Relaxed structures from a DFT study of Al on Si's site next to C on Si's site in Si (Fd-3m)

They can include metastable forms, forms that only their symmetry keeps from distorting, and reference structures, such as a clean host or a free molecule. Many lattices were held, and may come from another functional. Learned potentials proposed many of the starting structures, and made any amorphous part.

A supercell with the defect (1 Al, 1 C and 214 Si atoms, charge -1), relaxed in r2SCAN:
216
Lattice="16.3327 0 0 0 0 16.3327 0 -16.3327 0" pbc="T T T"
Si 0.696 -15.698 0.637
Si 0.671 -4.677 0.602
Si 14.335 -2.055 0.636
Si 3.315 -2.03 0.602
Si 6.121 -15.653 0.68
Si 11.586 -15.657 0.675
Si 3.412 -12.922 0.675
Si 8.847 -12.931 0.678
Si 14.296 -12.948 0.676
Si 0.679 -10.21 0.678
Si 6.125 -10.202 0.677
Si 11.57 -10.208 0.678
Si 3.394 -7.472 0.675
Si 8.842 -7.486 0.677
Si 14.292 -7.481 0.68
Si 6.111 -4.755 0.675
Si 11.561 -4.773 0.674
Si 8.848 -2.04 0.677
Si 4.763 -14.289 2.043
Si 10.215 -14.297 2.035
Si 15.671 -14.326 2.006
Si 2.041 -11.572 2.039
Si 7.486 -11.567 2.04
Si 12.937 -11.575 2.034
Si 4.758 -8.84 2.037
Si 10.207 -8.846 2.039
Si 15.653 -8.843 2.037
Si 2.03 -6.068 1.986
Si 7.48 -6.118 2.037
Si 12.929 -6.123 2.042
Si 4.708 -3.389 1.986
Si 10.212 -3.401 2.038
Si 15.629 -3.408 2.037
Si 2.05 -0.655 2.04
Si 7.483 -0.681 2.038
Si 12.966 -0.697 2.005
Si 3.413 -15.658 3.412
Si 8.847 -15.654 3.401
Si 14.296 -15.657 3.385
Si 0.674 -12.947 3.386
Si 6.125 -12.93 3.403
Si 11.571 -12.932 3.401
Si 3.399 -10.206 3.4
Si 8.847 -10.208 3.402
Si 14.293 -10.208 3.401
Si 0.682 -7.455 3.373
Si 6.122 -7.483 3.401
Si 11.569 -7.485 3.402
Si 3.393 -4.754 3.387
Si 8.846 -4.76 3.399
Si 14.298 -4.773 3.41
Si 0.678 -2.038 3.381
Si 6.094 -2.043 3.372
Si 11.586 -2.035 3.385
Si 2.038 -8.832 4.748
Si 7.473 -3.398 4.748
Si 2.041 -14.293 4.76
Si 7.486 -14.292 4.765
Si 12.937 -14.297 4.757
Si 4.761 -11.568 4.764
Si 10.209 -11.57 4.762
Si 15.656 -11.573 4.759
Si 7.485 -8.845 4.762
Si 12.932 -8.846 4.764
Si 4.757 -6.117 4.754
Si 10.208 -6.121 4.763
Si 15.653 -6.128 4.767
Si 2.034 -3.394 4.754
Si 12.934 -3.401 4.759
Si 4.768 -0.681 4.768
Si 10.212 -0.684 4.759
Si 15.655 -0.682 4.755
Si 0.68 -15.655 6.124
Si 6.125 -15.655 6.131
Si 11.57 -15.654 6.124
Si 3.399 -12.933 6.127
Si 8.847 -12.93 6.125
Si 14.293 -12.931 6.124
Si 0.681 -10.205 6.128
Si 6.123 -10.208 6.124
Si 11.57 -10.208 6.125
Si 3.4 -7.483 6.121
Si 8.847 -7.484 6.124
Si 14.294 -7.486 6.13
Si 0.681 -4.761 6.123
Si 6.122 -4.761 6.121
Si 11.572 -4.759 6.126
Si 3.399 -2.042 6.124
Si 8.843 -2.042 6.128
Si 14.294 -2.041 6.123
Si 4.758 -14.295 7.492
Si 10.207 -14.292 7.486
Si 15.653 -14.294 7.489
Si 2.037 -11.583 7.5
Si 7.485 -11.57 7.487
Si 12.932 -11.567 7.486
Si 4.761 -8.848 7.485
Si 10.209 -8.845 7.487
Si 15.656 -8.834 7.498
Si 2.041 -6.122 7.486
Si 7.487 -6.122 7.484
Si 12.935 -6.118 7.491
Si 4.762 -3.402 7.486
Si 10.223 -3.398 7.499
Si 15.655 -3.399 7.488
Si 2.039 -0.682 7.489
Si 7.473 -0.685 7.498
Si 12.934 -0.681 7.488
Si 8.841 -15.655 8.847
Si 6.122 -12.932 8.85
Si 11.568 -12.93 8.847
Si 3.399 -10.212 8.85
Si 8.847 -10.208 8.848
Si 14.294 -10.202 8.847
Si 6.126 -7.487 8.846
Si 11.571 -7.483 8.849
Si 3.404 -4.765 8.846
Si 8.851 -4.761 8.849
Si 3.394 -15.658 8.861
Si 14.291 -15.653 8.851
Si 0.681 -12.961 8.878
Si 0.681 -7.463 8.87
Si 14.297 -4.755 8.86
Si 0.68 -2.042 8.857
Si 6.101 -2.042 8.87
Si 11.599 -2.043 8.877
Si 7.479 -14.295 10.214
Si 12.929 -14.289 10.208
Si 4.756 -11.578 10.216
Si 10.208 -11.568 10.211
Si 15.652 -11.565 10.204
Si 2.041 -8.846 10.21
Si 7.487 -8.848 10.21
Si 12.935 -8.84 10.213
Si 4.766 -6.126 10.206
Si 10.217 -6.117 10.215
Si 15.659 -6.087 10.244
Si 2.047 -3.408 10.211
Si 7.486 -3.402 10.21
Si 4.727 -0.688 10.245
Si 10.204 -0.681 10.203
Si 15.65 -0.678 10.218
Si 2.028 -14.346 10.264
Si 12.985 -3.39 10.263
Si 6.11 -15.658 11.578
Si 11.56 -15.658 11.559
Si 3.392 -12.947 11.579
Si 8.845 -12.933 11.573
Si 14.297 -12.922 11.559
Si 0.68 -10.21 11.573
Si 6.122 -10.212 11.572
Si 11.572 -10.206 11.573
Si 3.404 -7.487 11.568
Si 8.85 -7.483 11.572
Si 14.297 -7.473 11.577
Si 6.126 -4.765 11.567
Si 11.584 -4.754 11.578
Si 0.685 -4.71 11.623
Si 3.348 -2.046 11.623
Si 8.848 -2.042 11.572
Si 0.667 -15.732 11.658
Si 14.37 -2.03 11.656
Si 4.707 -14.346 12.944
Si 10.211 -14.293 12.93
Si 15.627 -14.293 12.923
Si 2.033 -11.579 12.939
Si 7.472 -11.583 12.934
Si 12.933 -11.572 12.93
Si 4.761 -8.846 12.931
Si 10.223 -8.832 12.934
Si 15.655 -8.843 12.933
Si 2.047 -6.121 12.924
Si 7.485 -6.122 12.93
Si 12.985 -6.069 12.942
Si 4.76 -3.407 12.924
Si 10.218 -3.394 12.938
Si 7.483 -0.682 12.933
Si 12.931 -0.656 12.921
Si 15.884 -3.221 13.11
Si 1.86 -0.912 13.111
C 0.76 -2.124 14.211
Si 3.314 -15.732 14.304
Si 8.848 -15.655 14.292
Si 14.334 -15.698 14.276
Si 0.677 -12.953 14.295
Si 6.093 -12.96 14.291
Si 11.585 -12.947 14.298
Si 3.399 -10.21 14.291
Si 8.843 -10.204 14.291
Si 14.294 -10.21 14.292
Si 0.68 -7.476 14.291
Si 6.102 -7.463 14.291
Si 11.599 -7.455 14.29
Si 8.848 -4.761 14.291
Si 3.349 -4.71 14.286
Si 14.369 -4.677 14.3
Si 6.115 -2.042 14.291
Si 11.59 -2.039 14.294
Si 1.862 -3.221 15.42
Al 15.887 -0.912 15.418
Si 12.966 -14.326 15.634
Si 10.212 -11.572 15.648
Si 2.039 -8.843 15.649
Si 7.474 -8.834 15.648
Si 4.727 -6.087 15.645
Si 7.483 -3.399 15.649
Si 10.216 -0.682 15.65
Si 2.048 -14.293 15.677
Si 7.483 -14.294 15.651
Si 4.768 -11.564 15.652
Si 15.654 -11.577 15.65
Si 12.934 -8.843 15.651
Si 10.205 -6.128 15.652
Si 15.65 -6.112 15.653
Si 12.934 -3.408 15.675
Si 4.753 -0.678 15.654
